Relaxed surfaces of SiGaTe (R-3m)

Miller indices refer to the conventional cell with roughly a = 4.0 Å, c = 35.1 Å. A slab's termination, or an adsorbate's site, needn't be the most stable one. Unless it was free, the lattice is the bulk crystal's, which may come from another functional.

A (0001) slab (4 Ga, 4 Si and 4 Te atoms), relaxed in r2SCAN+rVV10 with the first 8 atoms held:
12
Lattice="3.9849 0 0 -1.9924 3.451 0 0 0 34.064" pbc="T T F"
Si 0 2.301 10.806
Si 1.992 1.15 11.525
Ga 1.992 1.15 13.912
Te 0 0 15.201
Te 0 2.301 18.863
Ga 1.992 1.15 20.152
Si 1.992 1.15 22.539
Si 0 0 23.258
Te 0 0 7.13
Ga 0 2.301 8.418
Ga 0 0 25.646
Te 0 2.301 26.934
